Relaxed crystal structures

Ba2O(SeO4) (C2/m), relaxed in r2SCAN:
{"group": "C2/m", "cell": {"a": 14.473, "b": 5.985, "c": 7.642, "beta": 115.38}, "sites": [["Ba", "4i", 0.1498, 0, 0.1124], ["Ba", "4i", 0.5151, 0, 0.263], ["Se", "4i", 0.168, 0, 0.6438], ["O", "4i", 0.0856, 0, 0.4148], ["O", "4i", 0.285, 0, 0.6588], ["O", "8j", 0.1539, 0.2247, 0.7568], ["O", "4g", 0, 0.2528, 0]]}

In2O(PO4) (C2/m), relaxed in r2SCAN:
{"group": "C2/m", "cell": {"a": 8.933, "b": 6.582, "c": 7.353, "beta": 106.31}, "sites": [["In", "4f", 0.25, 0.25, 0.5], ["In", "4i", 0.9172, 0, 0.1411], ["P", "4i", 0.4224, 0, 0.2171], ["O", "4i", 0.8338, 0, 0.3829], ["O", "4i", 0.2983, 0, 0.3322], ["O", "8j", 0.0206, 0.3058, 0.2763], ["O", "4i", 0.3329, 0, 0.009]]}
